Relaxed structures from a DFT study of atomic Cu adsorbed on Al-terminated θ-CuAl2(001) precovered with 9.6 Cl per nm²

They can include metastable forms and reference structures, such as a clean host or a free molecule. Learned potentials proposed many of the starting structures, and made any amorphous part.

A slab (Al64Cl14Cu25), relaxed in rev-vdW-DF2 with the first 48 atoms held:
103
Lattice="12.0884 0 0 0 12.0884 0 0 0 25" pbc="T T F"
Al 3.979 0.957 6
Al 10.023 0.957 6
Al 0.957 2.065 6
Al 7.001 2.065 6
Al 5.088 3.979 6
Al 11.132 3.979 6
Al 2.065 5.088 6
Al 8.11 5.088 6
Al 3.979 7.001 6
Al 10.023 7.001 6
Al 0.957 8.11 6
Al 7.001 8.11 6
Al 5.088 10.023 6
Al 11.132 10.023 6
Al 2.065 11.132 6
Al 8.11 11.132 6
Cu 0 0 7.218
Cu 6.044 0 7.218
Cu 3.022 3.022 7.218
Cu 9.066 3.022 7.218
Cu 0 6.044 7.218
Cu 6.044 6.044 7.218
Cu 3.022 9.066 7.218
Cu 9.066 9.066 7.218
Al 2.065 0.957 8.435
Al 8.11 0.957 8.435
Al 5.088 2.065 8.435
Al 11.132 2.065 8.435
Al 0.957 3.979 8.435
Al 7.001 3.979 8.435
Al 3.979 5.088 8.435
Al 10.023 5.088 8.435
Al 2.065 7.001 8.435
Al 8.11 7.001 8.435
Al 5.088 8.11 8.435
Al 11.132 8.11 8.435
Al 0.957 10.023 8.435
Al 7.001 10.023 8.435
Al 3.979 11.132 8.435
Al 10.023 11.132 8.435
Cu 0 0 9.653
Cu 6.044 0 9.653
Cu 3.022 3.022 9.653
Cu 9.066 3.022 9.653
Cu 0 6.044 9.653
Cu 6.044 6.044 9.653
Cu 3.022 9.066 9.653
Cu 9.066 9.066 9.653
Al 3.901 0.884 10.678
Al 0.943 2.055 10.847
Al 5.143 3.922 10.796
Al 11.145 3.945 10.759
Al 8.11 5.084 10.809
Al 9.995 6.963 10.758
Al 0.903 8.116 10.784
Al 6.989 8.155 10.768
Al 2.034 11.093 10.838
Al 10.037 0.952 10.851
Al 7.041 2.057 10.93
Al 2.059 5.104 10.876
Al 3.967 6.986 10.949
Al 11.137 10.033 10.866
Al 5.047 10.052 10.879
Al 8.112 11.106 10.953
Cu 3.014 3.028 12.001
Cu 9.169 8.998 12.046
Cu 6.037 0.036 12.083
Cu 12.001 5.966 12.095
Cu 9.113 3.035 12.186
Cu 6.083 6.026 12.235
Cu 2.972 9.089 12.249
Cu 0.043 12.078 12.164
Cu 6.719 9.818 12.852
Al 4.84 1.84 13.085
Al 8.129 0.863 13.238
Al 1.704 7.221 13.231
Al 10.052 11.035 13.246
Al 2.137 1.049 13.286
Al 1.075 3.752 13.317
Al 4.231 4.754 13.268
Al 10.967 1.78 13.445
Al 7.516 4.405 13.439
Al 7.652 7.635 13.406
Al 10.623 7.584 13.438
Al 4.937 8.062 13.387
Al 4.106 11.191 13.35
Al 10.642 4.514 13.591
Al 1.37 10.513 13.55
Cl 2.559 5.593 14.737
Cl 4.943 3.149 14.946
Cl 0.254 8.069 14.903
Cl 9.017 7.175 15.136
Cl 1.693 2.317 15.173
Al 6.771 10.472 15.228
Cl 10.002 10.362 15.298
Cl 7.392 0.615 15.439
Cl 10.58 1.542 15.544
Cl 7.861 4.183 15.538
Cl 4.952 7.534 15.499
Cl 11.284 4.867 15.647
Cl 4.559 10.988 15.608
Cl 1.321 10.99 15.65
Cl 7.27 9.61 17.098

A slab (Al64Cl14Cu25), relaxed in rev-vdW-DF2 with the first 48 atoms held:
103
Lattice="12.0884 0 0 0 12.0884 0 0 0 25" pbc="T T F"
Al 3.979 0.957 6
Al 10.023 0.957 6
Al 0.957 2.065 6
Al 7.001 2.065 6
Al 5.088 3.979 6
Al 11.132 3.979 6
Al 2.065 5.088 6
Al 8.11 5.088 6
Al 3.979 7.001 6
Al 10.023 7.001 6
Al 0.957 8.11 6
Al 7.001 8.11 6
Al 5.088 10.023 6
Al 11.132 10.023 6
Al 2.065 11.132 6
Al 8.11 11.132 6
Cu 0 0 7.218
Cu 6.044 0 7.218
Cu 3.022 3.022 7.218
Cu 9.066 3.022 7.218
Cu 0 6.044 7.218
Cu 6.044 6.044 7.218
Cu 3.022 9.066 7.218
Cu 9.066 9.066 7.218
Al 2.065 0.957 8.435
Al 8.11 0.957 8.435
Al 5.088 2.065 8.435
Al 11.132 2.065 8.435
Al 0.957 3.979 8.435
Al 7.001 3.979 8.435
Al 3.979 5.088 8.435
Al 10.023 5.088 8.435
Al 2.065 7.001 8.435
Al 8.11 7.001 8.435
Al 5.088 8.11 8.435
Al 11.132 8.11 8.435
Al 0.957 10.023 8.435
Al 7.001 10.023 8.435
Al 3.979 11.132 8.435
Al 10.023 11.132 8.435
Cu 0 0 9.653
Cu 6.044 0 9.653
Cu 3.022 3.022 9.653
Cu 9.066 3.022 9.653
Cu 0 6.044 9.653
Cu 6.044 6.044 9.653
Cu 3.022 9.066 9.653
Cu 9.066 9.066 9.653
Al 3.889 0.892 10.673
Al 10.015 6.962 10.747
Al 9.999 0.932 10.837
Al 0.937 2.052 10.827
Al 5.148 3.909 10.776
Al 11.145 3.939 10.76
Al 8.135 5.07 10.777
Al 2.125 5.169 10.849
Al 0.915 8.121 10.787
Al 7.036 2.043 10.913
Al 7.024 8.102 10.869
Al 11.141 10.019 10.864
Al 2.011 11.111 10.851
Al 8.086 11.094 10.889
Al 5.094 10.03 10.957
Al 4.065 7.081 11.078
Cu 2.992 3.062 11.994
Cu 5.989 0.045 12.083
Cu 12.046 5.943 12.105
Cu 9.191 8.945 12.056
Cu 12.043 0.001 12.165
Cu 9.082 3.012 12.184
Cu 6.149 5.948 12.153
Cu 2.956 9.138 12.252
Cu 7.001 9.921 12.926
Al 4.827 1.907 13.072
Al 0.979 3.757 13.172
Al 4.191 4.845 13.205
Al 1.733 7.248 13.227
Al 9.919 11.035 13.194
Al 3.909 11.398 13.214
Al 8.029 0.856 13.268
Al 2.011 1.13 13.323
Al 7.524 4.4 13.439
Al 10.606 7.511 13.418
Al 10.875 1.759 13.464
Al 1.245 10.512 13.529
Al 10.583 4.531 13.597
Al 7.432 7.592 13.578
Al 4.907 8.81 13.74
Cl 2.736 5.852 14.785
Cl 4.931 3.224 14.92
Cl 0.203 8.159 14.865
Cl 1.637 2.469 15.154
Cl 9.032 7.243 15.156
Cl 5.619 7.294 15.28
Cl 4.421 10.463 15.331
Al 7.555 10.493 15.275
Cl 9.868 10.472 15.443
Cl 7.238 0.666 15.509
Cl 7.867 4.232 15.549
Cl 10.522 1.6 15.579
Cl 11.283 4.922 15.631
Cl 1.172 11.114 15.611
Cl 7.141 9.711 17.206

A slab (Al64Cl14Cu25), relaxed in rev-vdW-DF2 with the first 48 atoms held:
103
Lattice="12.0884 0 0 0 12.0884 0 0 0 25" pbc="T T F"
Al 3.979 0.957 6
Al 10.023 0.957 6
Al 0.957 2.065 6
Al 7.001 2.065 6
Al 5.088 3.979 6
Al 11.132 3.979 6
Al 2.065 5.088 6
Al 8.11 5.088 6
Al 3.979 7.001 6
Al 10.023 7.001 6
Al 0.957 8.11 6
Al 7.001 8.11 6
Al 5.088 10.023 6
Al 11.132 10.023 6
Al 2.065 11.132 6
Al 8.11 11.132 6
Cu 0 0 7.218
Cu 6.044 0 7.218
Cu 3.022 3.022 7.218
Cu 9.066 3.022 7.218
Cu 0 6.044 7.218
Cu 6.044 6.044 7.218
Cu 3.022 9.066 7.218
Cu 9.066 9.066 7.218
Al 2.065 0.957 8.435
Al 8.11 0.957 8.435
Al 5.088 2.065 8.435
Al 11.132 2.065 8.435
Al 0.957 3.979 8.435
Al 7.001 3.979 8.435
Al 3.979 5.088 8.435
Al 10.023 5.088 8.435
Al 2.065 7.001 8.435
Al 8.11 7.001 8.435
Al 5.088 8.11 8.435
Al 11.132 8.11 8.435
Al 0.957 10.023 8.435
Al 7.001 10.023 8.435
Al 3.979 11.132 8.435
Al 10.023 11.132 8.435
Cu 0 0 9.653
Cu 6.044 0 9.653
Cu 3.022 3.022 9.653
Cu 9.066 3.022 9.653
Cu 0 6.044 9.653
Cu 6.044 6.044 9.653
Cu 3.022 9.066 9.653
Cu 9.066 9.066 9.653
Al 5.14 3.891 10.648
Al 0.975 8.123 10.745
Al 4.006 0.968 10.841
Al 10.025 0.986 10.831
Al 2.119 5.12 10.755
Al 5.125 9.976 10.793
Al 11.176 10.059 10.845
Al 2.076 11.172 10.831
Al 8.139 11.184 10.813
Al 7.057 2.026 10.914
Al 0.928 2.066 10.862
Al 11.143 4.021 10.928
Al 8.137 5.089 10.904
Al 4 7.022 10.896
Al 10.034 7.01 10.912
Al 7.135 7.96 10.913
Cu 2.97 2.932 12.024
Cu 9.115 9.176 12.012
Cu 12.016 0.067 12.129
Cu 5.977 5.854 12.082
Cu 6.05 12.067 12.116
Cu 3.059 9.091 12.203
Cu 9.125 3.041 12.27
Cu 12.087 6.099 12.265
Cu 5.424 8.263 12.669
Al 3.98 11.231 13.127
Al 4.407 4.391 13.209
Al 11.119 8.415 13.196
Al 8.05 0.864 13.327
Al 7.012 3.861 13.269
Al 1.46 4.41 13.304
Al 7.082 10.008 13.26
Al 1.087 10.338 13.302
Al 1.517 7.656 13.434
Al 9.939 11.028 13.409
Al 2.036 1.074 13.524
Al 10.125 5.05 13.464
Al 10.72 1.618 13.6
Al 5.164 1.816 13.607
Al 6.542 6.711 14.297
Cl 8.743 7.086 14.445
Cl 0.714 2.771 14.739
Al 4.189 8.606 14.679
Cl 3.147 5.088 14.961
Cl 10.727 9.674 15.2
Cl 1.28 11.566 15.249
Cl 6.973 1.416 15.261
Cl 3.738 1.721 15.381
Cl 7.568 10.206 15.377
Cl 6.949 4.682 15.466
Cl 4.349 10.644 15.501
Cl 10.607 4.801 15.562
Cl 10.298 1.131 15.695
Cl 2.157 8.021 15.671
Cl 5.465 7.45 16.225

A slab (Al64Cl14Cu24), relaxed in rev-vdW-DF2 with the first 48 atoms held:
102
Lattice="12.0884 0 0 0 12.0884 0 0 0 25" pbc="T T F"
Al 3.979 0.957 6
Al 10.023 0.957 6
Al 0.957 2.065 6
Al 7.001 2.065 6
Al 5.088 3.979 6
Al 11.132 3.979 6
Al 2.065 5.088 6
Al 8.11 5.088 6
Al 3.979 7.001 6
Al 10.023 7.001 6
Al 0.957 8.11 6
Al 7.001 8.11 6
Al 5.088 10.023 6
Al 11.132 10.023 6
Al 2.065 11.132 6
Al 8.11 11.132 6
Cu 0 0 7.218
Cu 6.044 0 7.218
Cu 3.022 3.022 7.218
Cu 9.066 3.022 7.218
Cu 0 6.044 7.218
Cu 6.044 6.044 7.218
Cu 3.022 9.066 7.218
Cu 9.066 9.066 7.218
Al 2.065 0.957 8.435
Al 8.11 0.957 8.435
Al 5.088 2.065 8.435
Al 11.132 2.065 8.435
Al 0.957 3.979 8.435
Al 7.001 3.979 8.435
Al 3.979 5.088 8.435
Al 10.023 5.088 8.435
Al 2.065 7.001 8.435
Al 8.11 7.001 8.435
Al 5.088 8.11 8.435
Al 11.132 8.11 8.435
Al 0.957 10.023 8.435
Al 7.001 10.023 8.435
Al 3.979 11.132 8.435
Al 10.023 11.132 8.435
Cu 0 0 9.653
Cu 6.044 0 9.653
Cu 3.022 3.022 9.653
Cu 9.066 3.022 9.653
Cu 0 6.044 9.653
Cu 6.044 6.044 9.653
Cu 3.022 9.066 9.653
Cu 9.066 9.066 9.653
Al 3.91 0.885 10.666
Al 10.052 0.969 10.826
Al 0.953 2.047 10.843
Al 5.13 3.879 10.75
Al 11.142 3.939 10.766
Al 8.124 5.101 10.805
Al 3.924 6.944 10.817
Al 10.025 6.997 10.776
Al 0.935 8.1 10.793
Al 11.199 10.034 10.83
Al 2.056 11.09 10.832
Al 7.053 2.044 10.932
Al 2.047 5.073 10.872
Al 5.163 9.979 10.914
Al 8.132 11.111 10.935
Al 7.144 8.007 11.063
Cu 3.02 3.021 12.004
Cu 6.069 0.003 12.075
Cu 6.003 5.889 12.085
Cu 12.045 5.937 12.112
Cu 9.26 9.075 12.073
Cu 0.083 0.006 12.167
Cu 9.088 3.038 12.196
Cu 3.042 9.087 12.221
Al 4.862 1.817 13.063
Al 5.127 7.981 13.062
Al 1.003 3.696 13.212
Al 1.772 7.219 13.218
Al 10.127 11.172 13.186
Al 8.114 0.877 13.278
Al 2.147 1.051 13.317
Al 4.222 4.746 13.259
Al 4.095 11.217 13.283
Al 10.947 1.802 13.448
Al 7.476 4.446 13.419
Al 10.577 7.479 13.448
Al 1.391 10.48 13.528
Al 10.612 4.522 13.614
Al 8.267 9.365 14.268
Cl 2.826 5.841 14.789
Cl 0.269 8.122 14.819
Cl 5.003 3.157 14.908
Cl 1.731 2.417 15.152
Cl 9.037 7.381 15.171
Cl 5.538 7.841 15.186
Cl 10.148 10.484 15.36
Cl 7.406 0.904 15.534
Cl 7.857 4.423 15.52
Cl 10.646 1.617 15.572
Cl 1.371 11.023 15.625
Cl 4.587 11.06 15.581
Cl 11.255 4.966 15.65
Al 6.816 10.783 15.787
Cl 7.125 10.339 17.834
